Hexagonal Cr2FeN from first principles

Cr2FeN was built from Hf2GaN (P63/mmc; itself a constructed crystal) by replacing Ga by Fe, then replacing Hf by Cr.

VASP relaxed the cell in PBEsol, with PBE PAW potentials (N, Cr_pv, Fe), a 520 eV cutoff, Gaussian smearing of 0.1 eV. That geometry also served for the hybrid HSE06 (our DFT code). A copy was also relaxed with the machine-learned potential PET-OMat-S.

Computing times, on virtual CPUs of a shared AMD EPYC server
Method | k-points | One run
PBEsol (VASP) | 17×17×4 | not given
TM (VASP) | 17×17×4 | not given
r2SCAN (our DFT code) | 17×17×4 | 32 s on 1 CPU
HSE06 (our DFT code) | 14×14×3 | 32 s on 6 CPUs
PET-OMat-S | n/a | under 1 s on 1 CPU
PBEsol+DMFT (w2dynamics) | 20×20×4 | not given
One run is the wall time to compute the 8-atom cell from scratch, at fixed geometry with those k-points, plus any analysis of its bands, orbitals and charges, which differs between methods. DMFT's k-points and times are for primitive cells, which can have fewer atoms, and one run covers its bands and all the iterations of its loop.

The properties listed below are for a state with no moment on Cr or Fe. HSE06 tends to make a metal's bands too wide and its moments too large, so a GGA is often nearer to measurement. The density of states is a broadened average over interpolated bands, and can be 20% or more from the value at the Fermi level itself. A review of the runs doubts the formation energy from r2SCAN (our DFT code), as a missing or small moment may come from starting with too little spin, or none.

The crystal is hexagonal (P63/mmc). Its primitive cell in JSON:
{"lattice_angstrom": [[2.612, 0.0, 0.0], [-1.306, 2.2621, 0.0], [0.0, 0.0, 12.7574]], "species": ["N", "N", "Fe", "Fe", "Cr", "Cr", "Cr", "Cr"], "fractional": [[0.0, 0.0, 0.0], [0.0, 0.0, 0.5], [0.3333, 0.6667, 0.25], [0.6667, 0.3333, 0.75], [0.3333, 0.6667, 0.5958], [0.6667, 0.3333, 0.4042], [0.6667, 0.3333, 0.0958], [0.3333, 0.6667, 0.9042]]}

At 0 K, PBEsol in our DFT code finds no imaginary vibration at the zone centre.

Property | PBEsol | HSE06 | PET-OMat-S
Formation energy (eV/atom) | −0.227 | n/a | −0.140
Volume per atom (Å³) | 9.42 | n/a | 10.01
Bulk modulus (GPa) | n/a | n/a | 217
Density of states at E_F (states/eV per atom) | 0.98 | 0.56 | n/a

It has no band gap in PBEsol, and the states at the Fermi level are mainly Cr d and Fe d. It has none in HSE06 either. r2SCAN in our DFT code disagrees on the formation energy, giving 0.158 eV/atom. LDA in our DFT code disagrees on the bulk modulus, giving 322 GPa. The hybrid HSE12s in our DFT code has no result, as its electronic state failed the program's own checks. Dynamical mean-field theory (PBEsol+DMFT in w2dynamics; U = 5.7 eV and J = 0.7 eV on Cr d; U = 7.2 eV and J = 0.82 eV on Fe d; a static U of 6 eV on N p) describes the paramagnet at 600 K. Such results depend on U and J, and some true Mott insulators stay metals. The paramagnet is a Fermi liquid. It has a mass enhancement of 1.7 and no large unscreened d moment.